Relaxed structures from a DFT study of interstitial H near the interface of pseudomorphic Si on Si0.75Ge0.25(001)

They can include metastable forms and reference structures, such as a clean host or a free molecule. Learned potentials proposed many of the starting structures, and made any amorphous part.

A periodic cell (Ge30HSi210, charge -1), relaxed in r2SCAN:
241
Lattice="12.287 0 0 0 12.287 0 0 0 32.6992" pbc="T T T"
Si 7.988 0.605 0.691
Si 11.671 1.872 0.696
Si 3.066 3.062 0.714
Si 6.742 4.327 0.693
Ge 10.439 5.528 0.717
Si 1.846 6.748 0.712
Si 5.52 8 0.709
Ge 9.205 9.221 0.717
Ge 0.634 10.407 0.694
Si 4.308 11.674 0.718
Si 6.161 6.166 2.05
Ge 0.012 0.027 2.082
Si 3.692 1.228 2.075
Ge 7.376 2.466 2.077
Si 11.069 3.668 2.099
Si 2.428 4.897 2.055
Si 9.839 7.378 2.114
Si 1.24 8.561 2.102
Si 4.901 9.83 2.082
Si 8.551 11.081 2.082
Si 5.519 1.815 3.446
Si 0.607 4.316 3.445
Ge 4.287 5.549 3.424
Si 7.983 6.774 3.423
Si 6.732 10.45 3.447
Si 1.879 0.616 3.453
Si 9.246 3.059 3.461
Si 11.686 7.969 3.462
Si 3.067 9.222 3.452
Ge 10.402 11.676 3.482
Si 6.141 0.004 4.816
Ge 1.219 2.458 4.845
Ge 8.609 4.924 4.829
Si 0.003 6.135 4.833
Si 3.644 7.388 4.819
Si 7.361 8.597 4.768
Si 11.073 9.801 4.806
Si 2.486 11.077 4.803
Si 9.807 1.256 4.868
Ge 4.912 3.661 4.852
Si 7.958 0.647 6.189
Si 11.638 1.842 6.236
Si 6.766 4.293 6.229
Si 10.476 5.516 6.218
Si 1.838 6.746 6.193
Ge 5.529 7.96 6.174
Ge 9.217 9.166 6.171
Ge 0.622 10.463 6.192
Si 4.298 11.723 6.17
Si 3.056 3.077 6.251
Si 1.218 8.578 7.543
Si 12.282 0.029 7.603
Si 3.686 1.237 7.579
Si 7.365 2.463 7.577
Si 11.054 3.682 7.595
Si 2.45 4.922 7.582
Si 6.136 6.11 7.583
Si 9.811 7.316 7.576
Ge 4.923 9.877 7.561
Ge 8.613 11.079 7.573
Si 1.846 0.635 8.941
Si 5.523 1.871 8.93
Si 9.203 3.059 8.944
Si 0.615 4.301 8.947
Si 4.3 5.497 8.937
Si 7.977 6.71 8.924
Ge 11.659 7.988 8.952
Ge 3.03 9.229 8.952
Si 6.769 10.453 8.952
Si 10.466 11.684 8.974
Ge 6.167 0.027 10.319
Si 9.809 1.225 10.307
Si 1.259 2.474 10.301
Si 4.909 3.681 10.32
Si 8.559 4.887 10.296
Si 0.019 6.125 10.318
Ge 3.69 7.336 10.349
Ge 7.382 8.583 10.313
Si 2.397 11.089 10.318
Si 11.047 9.852 10.351
Si 8.015 0.633 11.724
Ge 11.684 1.815 11.67
Si 3.073 3.083 11.688
Si 6.746 4.29 11.688
Ge 10.412 5.556 11.665
Si 1.817 6.728 11.716
Si 5.55 7.95 11.721
Si 9.215 9.25 11.713
Si 0.606 10.439 11.7
Ge 4.257 11.686 11.698
Si 1.241 8.594 13.036
Si 3.652 1.259 13.07
Si 7.371 2.469 13.061
Ge 11.052 3.691 13.1
Si 2.467 4.909 13.069
Si 6.149 6.121 13.073
Si 9.786 7.404 13.057
Ge 4.936 9.803 13.104
Si 8.588 11.07 13.085
Si 12.28 12.252 13.078
Si 1.836 0.585 14.402
Si 9.17 3.093 14.45
Si 0.65 4.294 14.434
Si 4.303 5.532 14.435
Si 7.978 6.764 14.433
Ge 11.653 8.023 14.421
Si 3.045 9.184 14.434
Si 10.436 11.661 14.43
Ge 5.527 1.809 14.47
Si 6.773 10.484 14.493
Si 2.414 11.031 15.739
Ge 9.791 1.225 15.819
Ge 1.245 2.437 15.819
Si 4.921 3.713 15.809
Si 8.589 4.932 15.806
Ge 0.017 6.13 15.825
Si 3.689 7.367 15.805
Si 7.375 8.604 15.792
Si 11.037 9.862 15.83
Si 6.014 12.218 15.916
Si 5.549 7.97 17.15
Si 7.913 0.579 17.171
Si 11.659 1.845 17.201
Si 3.109 3.113 17.185
Si 6.761 4.3 17.168
Si 10.421 5.519 17.182
Si 1.873 6.776 17.196
Si 9.202 9.212 17.162
Si 0.614 10.462 17.153
Si 4.027 11.577 17.359
H 2.733 11.163 18.341
Si 0.013 0.006 18.525
Si 3.7 1.298 18.547
Si 7.378 2.45 18.515
Si 11.056 3.691 18.537
Si 2.464 4.931 18.538
Si 6.148 6.137 18.519
Si 9.831 7.377 18.521
Si 1.241 8.627 18.515
Si 4.955 9.771 18.542
Si 8.6 11.055 18.523
Si 1.86 0.624 19.865
Si 5.547 1.865 19.885
Si 9.213 3.068 19.877
Si 0.617 4.307 19.883
Si 4.309 5.535 19.888
Si 7.988 6.762 19.875
Si 11.684 7.991 19.863
Si 3.084 9.224 19.871
Si 6.777 10.429 19.881
Si 10.449 11.676 19.865
Si 9.831 1.226 21.227
Si 1.223 2.456 21.228
Si 4.921 3.694 21.241
Si 8.6 4.916 21.227
Si 0.004 6.152 21.226
Si 3.68 7.378 21.232
Si 7.38 8.598 21.241
Si 11.065 9.832 21.221
Si 2.47 11.068 21.216
Si 6.145 12.285 21.22
Si 7.986 0.611 22.575
Si 11.67 1.85 22.581
Si 3.067 3.077 22.578
Si 6.761 4.309 22.589
Si 10.447 5.532 22.576
Si 1.846 6.755 22.585
Si 5.528 7.986 22.581
Si 9.226 9.214 22.582
Si 0.626 10.45 22.57
Si 4.302 11.677 22.578
Si 0.001 0.003 23.926
Si 3.688 1.234 23.927
Si 7.375 2.457 23.93
Si 11.055 3.689 23.933
Si 2.456 4.914 23.936
Si 6.147 6.15 23.938
Si 9.836 7.372 23.934
Si 1.231 8.605 23.927
Si 4.919 9.834 23.928
Si 8.605 11.059 23.931
Si 1.843 0.619 25.278
Si 5.529 1.846 25.28
Si 9.214 3.073 25.285
Si 0.613 4.301 25.285
Si 4.301 5.532 25.283
Si 7.992 6.76 25.287
Si 11.678 7.988 25.284
Si 3.074 9.22 25.278
Si 6.761 10.445 25.281
Si 10.447 11.676 25.282
Si 6.143 0.002 26.632
Si 9.831 1.231 26.638
Si 1.229 2.459 26.636
Si 4.916 3.687 26.633
Si 8.599 4.914 26.638
Si 0.001 6.145 26.638
Si 3.687 7.377 26.631
Si 7.377 8.604 26.635
Si 11.06 9.832 26.635
Si 2.459 11.063 26.63
Si 7.984 0.616 27.985
Si 11.675 1.847 27.99
Si 3.074 3.075 27.985
Si 6.755 4.3 27.989
Si 10.443 5.527 27.987
Si 1.846 6.763 27.985
Si 5.531 7.987 27.98
Si 9.217 9.22 27.988
Si 0.618 10.447 27.983
Si 4.3 11.676 27.985
Si 0.005 0.002 29.337
Si 3.687 1.233 29.341
Si 7.367 2.456 29.341
Si 11.059 3.689 29.346
Si 2.461 4.92 29.336
Si 6.136 6.143 29.336
Si 9.825 7.371 29.335
Si 1.233 8.606 29.337
Si 4.918 9.828 29.33
Si 8.601 11.063 29.34
Si 1.846 0.617 30.693
Si 5.525 1.845 30.701
Si 9.21 3.069 30.692
Si 0.622 4.306 30.691
Si 4.296 5.533 30.698
Si 7.976 6.76 30.683
Si 11.672 7.984 30.678
Si 3.082 9.212 30.688
Si 6.754 10.447 30.687
Si 10.448 11.682 30.686
Si 1.231 2.462 32.046
Si 8.574 4.913 32.029
Si 0.019 6.156 32.036
Si 7.343 8.596 32.033
Si 11.055 9.827 32.013
Si 2.495 11.063 32.031
Si 6.143 12.285 32.05
Si 9.833 1.231 32.051
Si 4.902 3.689 32.054
Si 3.683 7.374 32.057

A periodic cell (Ge30HSi210, charge -1), relaxed in r2SCAN:
241
Lattice="12.287 0 0 0 12.287 0 0 0 32.6992" pbc="T T T"
Si 7.987 0.604 0.689
Si 11.67 1.87 0.694
Si 3.065 3.06 0.712
Si 6.741 4.326 0.691
Ge 10.438 5.526 0.716
Si 1.845 6.747 0.71
Si 5.519 7.998 0.708
Ge 9.204 9.219 0.715
Ge 0.633 10.405 0.693
Si 4.307 11.672 0.716
Si 6.161 6.165 2.048
Ge 0.013 0.026 2.081
Si 3.692 1.226 2.074
Ge 7.377 2.465 2.076
Si 11.07 3.667 2.098
Si 2.429 4.896 2.054
Si 9.84 7.377 2.112
Si 1.241 8.559 2.101
Si 4.902 9.829 2.08
Si 8.551 11.08 2.081
Si 5.52 1.814 3.446
Si 0.608 4.314 3.443
Ge 4.287 5.548 3.423
Si 7.984 6.773 3.421
Si 6.733 10.449 3.446
Si 1.881 0.615 3.452
Si 9.247 3.058 3.46
Si 11.687 7.968 3.46
Si 3.068 9.22 3.451
Ge 10.403 11.675 3.481
Si 6.144 0.003 4.815
Ge 1.221 2.458 4.844
Ge 8.612 4.923 4.828
Si 0.006 6.134 4.83
Si 3.647 7.388 4.817
Si 7.364 8.597 4.766
Si 11.075 9.8 4.804
Si 2.489 11.076 4.801
Si 9.81 1.255 4.867
Ge 4.915 3.66 4.851
Si 7.961 0.647 6.189
Si 11.642 1.842 6.236
Si 3.059 3.077 6.25
Si 6.769 4.293 6.228
Si 10.48 5.516 6.216
Si 1.84 6.746 6.191
Ge 5.532 7.96 6.171
Ge 9.22 9.166 6.169
Ge 0.626 10.463 6.19
Si 4.302 11.722 6.17
Si 1.222 8.578 7.542
Si 0 0.028 7.6
Si 3.69 1.237 7.578
Si 7.371 2.463 7.577
Si 11.059 3.684 7.594
Si 2.452 4.923 7.58
Si 6.14 6.112 7.581
Si 9.817 7.316 7.573
Ge 4.929 9.876 7.561
Ge 8.618 11.079 7.571
Si 1.851 0.635 8.94
Si 5.529 1.871 8.929
Si 9.209 3.061 8.945
Si 0.619 4.303 8.948
Si 4.303 5.5 8.933
Si 7.983 6.712 8.92
Ge 11.664 7.988 8.95
Ge 3.035 9.229 8.95
Si 6.775 10.452 8.951
Si 10.472 11.683 8.971
Ge 6.176 0.028 10.317
Si 9.82 1.225 10.304
Si 1.263 2.475 10.299
Si 4.915 3.685 10.315
Si 8.569 4.893 10.295
Si 0.025 6.129 10.322
Ge 3.694 7.336 10.348
Ge 7.394 8.583 10.314
Si 11.057 9.852 10.349
Si 2.402 11.088 10.316
Si 8.028 0.629 11.72
Ge 11.693 1.81 11.672
Si 3.078 3.089 11.681
Si 6.752 4.298 11.681
Ge 10.418 5.566 11.671
Si 1.822 6.734 11.72
Si 5.559 7.945 11.715
Si 9.229 9.246 11.714
Si 0.614 10.438 11.7
Ge 4.265 11.685 11.694
Si 7.389 2.477 13.042
Si 1.24 8.597 13.043
Si 3.651 1.262 13.059
Ge 11.058 3.691 13.093
Si 2.469 4.91 13.068
Si 6.155 6.121 13.078
Si 9.805 7.414 13.075
Ge 4.942 9.797 13.096
Si 8.626 11.075 13.084
Si 12.286 12.246 13.082
Si 1.845 0.586 14.399
Ge 5.532 1.843 14.435
Si 9.177 3.1 14.444
Si 0.65 4.293 14.432
Si 4.303 5.531 14.436
Si 7.983 6.771 14.438
Si 3.054 9.185 14.432
Ge 11.659 8.06 14.453
Si 6.804 10.456 14.462
Si 10.467 11.632 14.457
Si 2.493 11.055 15.735
Ge 9.813 1.23 15.797
Ge 1.24 2.434 15.817
Si 4.916 3.713 15.817
Si 8.591 4.935 15.805
Ge 0.012 6.132 15.815
Si 3.686 7.365 15.805
Si 7.394 8.608 15.811
Si 6.148 12.264 15.829
Si 11.166 9.907 15.917
Si 9.247 9.236 17.145
Si 4.285 11.654 17.147
Si 7.963 0.604 17.185
Si 11.646 1.867 17.199
Si 3.109 3.069 17.189
Si 6.758 4.312 17.165
Si 10.417 5.532 17.182
Si 1.873 6.735 17.191
Si 5.536 7.991 17.151
Si 0.872 10.541 17.358
H 2.178 10.976 18.328
Si 3.685 1.208 18.513
Si 7.362 2.46 18.52
Si 11.043 3.705 18.537
Si 2.468 4.898 18.537
Si 6.136 6.15 18.517
Si 9.814 7.388 18.514
Si 1.228 8.54 18.547
Si 4.895 9.819 18.509
Si 8.583 11.044 18.522
Si 12.238 0.053 18.559
Si 1.833 0.612 19.866
Si 5.52 1.838 19.87
Si 9.203 3.07 19.88
Si 0.612 4.302 19.883
Si 4.304 5.53 19.885
Si 7.978 6.763 19.87
Si 11.658 7.966 19.874
Si 3.059 9.211 19.869
Si 6.739 10.431 19.865
Si 10.41 11.677 19.881
Si 9.813 1.228 21.238
Si 1.233 2.456 21.228
Si 4.912 3.681 21.228
Si 8.593 4.918 21.226
Si 12.281 6.14 21.236
Si 3.69 7.377 21.231
Si 7.363 8.6 21.228
Si 11.055 9.828 21.218
Si 2.448 11.057 21.216
Si 6.136 12.28 21.221
Si 7.972 0.611 22.583
Si 11.67 1.844 22.575
Si 3.065 3.08 22.583
Si 6.753 4.298 22.58
Si 10.438 5.522 22.582
Si 1.844 6.759 22.579
Si 5.528 7.98 22.586
Si 9.213 9.213 22.573
Si 0.611 10.444 22.574
Si 4.287 11.671 22.573
Si 12.28 -0.001 23.927
Si 3.68 1.23 23.926
Si 7.364 2.455 23.934
Si 11.051 3.679 23.933
Si 2.454 4.919 23.935
Si 6.143 6.141 23.936
Si 9.825 7.37 23.929
Si 1.224 8.601 23.927
Si 4.911 9.83 23.926
Si 8.597 11.055 23.93
Si 1.837 0.616 25.278
Si 5.52 1.842 25.282
Si 9.209 3.066 25.285
Si 0.609 4.3 25.282
Si 4.297 5.53 25.285
Si 7.987 6.753 25.285
Si 11.669 7.985 25.28
Si 3.068 9.217 25.277
Si 6.753 10.441 25.281
Si 10.44 11.672 25.282
Si 9.825 1.226 26.639
Si 1.224 2.458 26.634
Si 4.909 3.685 26.634
Si 8.596 4.909 26.637
Si 12.281 6.143 26.635
Si 3.682 7.375 26.631
Si 7.37 8.598 26.632
Si 11.055 9.828 26.633
Si 2.454 11.061 26.63
Si 6.138 12.285 26.632
Si 7.979 0.612 27.986
Si 11.671 1.844 27.988
Si 3.069 3.072 27.986
Si 6.75 4.296 27.987
Si 10.439 5.523 27.987
Si 1.841 6.76 27.983
Si 5.526 7.984 27.98
Si 9.212 9.216 27.985
Si 0.613 10.444 27.982
Si 4.295 11.673 27.985
Si 0.002 0 29.335
Si 3.683 1.231 29.34
Si 7.364 2.453 29.341
Si 11.056 3.685 29.346
Si 2.456 4.918 29.335
Si 6.132 6.14 29.335
Si 9.821 7.368 29.333
Si 1.229 8.603 29.335
Si 4.915 9.826 29.33
Si 8.597 11.059 29.339
Si 1.843 0.614 30.692
Si 5.522 1.843 30.7
Si 9.207 3.067 30.691
Si 0.619 4.304 30.69
Si 4.293 5.53 30.696
Si 7.973 6.758 30.682
Si 11.668 7.981 30.676
Si 3.079 9.21 30.687
Si 6.751 10.444 30.687
Si 10.445 11.679 30.684
Si 9.831 1.228 32.049
Si 1.23 2.459 32.044
Si 8.572 4.911 32.028
Si 0.017 6.154 32.035
Si 7.341 8.593 32.032
Si 11.053 9.825 32.011
Si 2.494 11.061 32.03
Si 6.141 12.283 32.049
Si 4.9 3.687 32.053
Si 3.682 7.372 32.056

A periodic cell (Ge30HSi210, charge -1), relaxed in r2SCAN:
241
Lattice="12.287 0 0 0 12.287 0 0 0 32.6992" pbc="T T T"
Si 7.99 0.601 0.689
Si 11.672 1.868 0.693
Si 3.068 3.058 0.712
Si 6.743 4.324 0.691
Ge 10.44 5.524 0.715
Si 1.847 6.745 0.709
Si 5.521 7.996 0.708
Ge 9.206 9.217 0.714
Ge 0.635 10.403 0.692
Si 4.309 11.67 0.716
Si 6.161 6.163 2.046
Ge 0.013 0.024 2.079
Si 3.693 1.225 2.071
Ge 7.377 2.463 2.072
Si 11.069 3.666 2.095
Si 2.428 4.894 2.051
Si 9.84 7.375 2.11
Si 1.241 8.558 2.099
Si 4.902 9.827 2.078
Si 8.552 11.078 2.078
Si 1.879 0.618 3.448
Si 5.519 1.815 3.441
Si 0.606 4.318 3.439
Ge 4.286 5.55 3.418
Si 7.983 6.775 3.417
Si 3.066 9.223 3.447
Si 6.732 10.451 3.441
Si 9.246 3.06 3.456
Si 11.686 7.971 3.456
Ge 10.401 11.678 3.478
Si 6.141 0.006 4.81
Ge 1.216 2.461 4.836
Ge 4.911 3.663 4.845
Ge 8.608 4.926 4.823
Si 0.001 6.137 4.826
Si 3.642 7.39 4.811
Si 7.362 8.6 4.761
Si 11.073 9.803 4.8
Si 2.486 11.078 4.795
Si 9.807 1.258 4.864
Si 7.956 0.653 6.183
Si 11.637 1.849 6.23
Si 3.051 3.085 6.239
Si 6.764 4.299 6.221
Si 10.473 5.523 6.211
Si 1.835 6.752 6.184
Ge 5.527 7.965 6.162
Ge 9.217 9.171 6.164
Ge 0.621 10.469 6.184
Si 4.296 11.729 6.161
Si 1.215 8.584 7.534
Ge 4.922 9.882 7.549
Si 12.28 0.035 7.593
Si 3.68 1.246 7.565
Si 7.364 2.47 7.568
Si 11.053 3.693 7.587
Si 2.447 4.931 7.571
Si 6.135 6.118 7.57
Si 9.807 7.322 7.57
Ge 8.612 11.085 7.564
Si 1.843 0.646 8.929
Si 5.514 1.885 8.913
Si 9.203 3.071 8.934
Si 0.613 4.317 8.939
Si 4.298 5.511 8.922
Si 7.972 6.719 8.916
Ge 11.657 7.997 8.944
Ge 3.028 9.239 8.94
Si 6.766 10.459 8.939
Si 10.465 11.693 8.964
Ge 6.155 0.04 10.293
Si 9.812 1.236 10.293
Si 1.258 2.489 10.284
Si 4.908 3.7 10.303
Si 8.561 4.9 10.289
Si 0.02 6.141 10.315
Ge 3.687 7.348 10.336
Ge 7.373 8.591 10.309
Si 11.045 9.862 10.34
Si 2.392 11.098 10.302
Si 8 0.654 11.686
Ge 11.69 1.828 11.659
Si 3.07 3.111 11.663
Si 6.743 4.31 11.674
Ge 10.413 5.57 11.659
Si 1.821 6.747 11.711
Si 5.54 7.958 11.717
Si 9.212 9.257 11.699
Si 0.603 10.451 11.686
Ge 4.251 11.698 11.681
Si 3.648 1.285 13.034
Si 7.382 2.488 13.034
Si 1.242 8.615 13.033
Si 8.571 11.096 13.034
Ge 11.054 3.702 13.093
Si 2.466 4.925 13.061
Si 6.146 6.13 13.07
Si 9.781 7.417 13.052
Ge 4.912 9.812 13.097
Si 0.001 12.264 13.065
Si 1.847 0.622 14.385
Ge 5.524 1.852 14.425
Si 9.167 3.114 14.437
Si 0.652 4.313 14.428
Si 4.3 5.534 14.433
Si 7.975 6.774 14.43
Ge 11.66 8.03 14.412
Si 6.782 10.462 14.45
Si 10.409 11.698 14.377
Si 3.032 9.191 14.459
Si 10.977 9.898 15.748
Si 2.478 11.101 15.734
Ge 9.798 1.246 15.798
Ge 1.24 2.455 15.808
Si 4.918 3.714 15.817
Si 8.585 4.945 15.802
Ge 0.013 6.14 15.826
Si 3.692 7.368 15.806
Si 7.378 8.61 15.798
Si 6.131 12.269 15.816
Si 0.487 10.795 16.908
Si 7.945 0.607 17.185
Si 11.649 1.894 17.19
Si 3.118 3.044 17.182
Si 6.76 4.312 17.166
Si 10.412 5.537 17.178
Si 1.913 6.667 17.19
Si 5.54 7.981 17.154
Si 9.208 9.229 17.168
Si 4.289 11.646 17.163
H 0.922 9.513 17.826
Si 12.258 0.083 18.537
Si 3.705 1.197 18.523
Si 7.364 2.463 18.519
Si 11.039 3.716 18.539
Si 2.486 4.854 18.547
Si 6.152 6.143 18.524
Si 9.831 7.385 18.514
Si 4.918 9.811 18.512
Si 8.588 11.057 18.527
Si 1.363 8.259 18.786
Si 1.853 0.604 19.874
Si 5.536 1.828 19.881
Si 9.207 3.065 19.881
Si 0.617 4.286 19.885
Si 4.317 5.517 19.89
Si 7.997 6.754 19.877
Si 11.649 7.926 19.934
Si 3.144 9.187 19.948
Si 6.754 10.428 19.878
Si 10.44 11.658 19.874
Si 9.831 1.215 21.228
Si 1.23 2.441 21.228
Si 4.926 3.671 21.237
Si 8.602 4.908 21.233
Si 7.38 8.588 21.237
Si 11.069 9.821 21.226
Si 2.461 11.051 21.233
Si 6.149 12.273 21.229
Si 12.285 6.101 21.266
Si 3.722 7.34 21.271
Si 7.992 0.596 22.584
Si 11.676 1.823 22.581
Si 3.075 3.062 22.58
Si 6.768 4.284 22.59
Si 10.44 5.495 22.608
Si 1.852 6.741 22.591
Si 5.562 7.96 22.614
Si 9.226 9.2 22.581
Si 0.622 10.429 22.583
Si 4.308 11.662 22.583
Si 3.691 1.217 23.933
Si 7.381 2.438 23.935
Si 2.463 4.9 23.941
Si 9.837 7.355 23.938
Si 1.237 8.585 23.939
Si 4.925 9.817 23.935
Si 8.61 11.041 23.936
Si 0.004 12.271 23.934
Si 11.06 3.655 23.951
Si 6.167 6.119 23.956
Si 1.847 0.604 25.285
Si 5.535 1.828 25.283
Si 9.219 3.046 25.296
Si 0.619 4.285 25.291
Si 4.309 5.514 25.289
Si 8.005 6.739 25.299
Si 11.679 7.973 25.288
Si 3.08 9.205 25.284
Si 6.765 10.431 25.286
Si 10.45 11.658 25.289
Si 9.833 1.21 26.648
Si 1.234 2.445 26.64
Si 4.922 3.671 26.638
Si 8.611 4.894 26.646
Si 0.005 6.13 26.639
Si 3.692 7.361 26.633
Si 7.38 8.587 26.639
Si 11.064 9.816 26.639
Si 2.464 11.049 26.634
Si 6.148 12.274 26.638
Si 7.986 0.601 27.995
Si 11.679 1.834 27.994
Si 3.079 3.062 27.989
Si 6.761 4.286 27.992
Si 10.451 5.512 27.993
Si 1.85 6.75 27.985
Si 5.535 7.974 27.984
Si 9.22 9.206 27.991
Si 0.622 10.435 27.986
Si 4.303 11.664 27.99
Si 3.691 1.222 29.344
Si 7.372 2.443 29.345
Si 2.464 4.909 29.337
Si 6.141 6.13 29.337
Si 9.829 7.358 29.336
Si 1.236 8.594 29.338
Si 4.92 9.816 29.332
Si 8.603 11.048 29.345
Si 0.009 12.277 29.34
Si 11.065 3.675 29.351
Si 1.849 0.608 30.695
Si 5.529 1.836 30.702
Si 9.213 3.061 30.694
Si 0.627 4.297 30.693
Si 4.3 5.524 30.697
Si 7.979 6.751 30.683
Si 11.675 7.975 30.677
Si 3.084 9.204 30.688
Si 6.755 10.437 30.688
Si 10.451 11.673 30.686
Si 9.835 1.223 32.05
Si 1.234 2.454 32.045
Si 8.576 4.906 32.029
Si 0.021 6.148 32.035
Si 7.344 8.587 32.033
Si 11.057 9.819 32.011
Si 2.497 11.056 32.031
Si 6.145 12.277 32.049
Si 4.904 3.681 32.054
Si 3.686 7.366 32.056
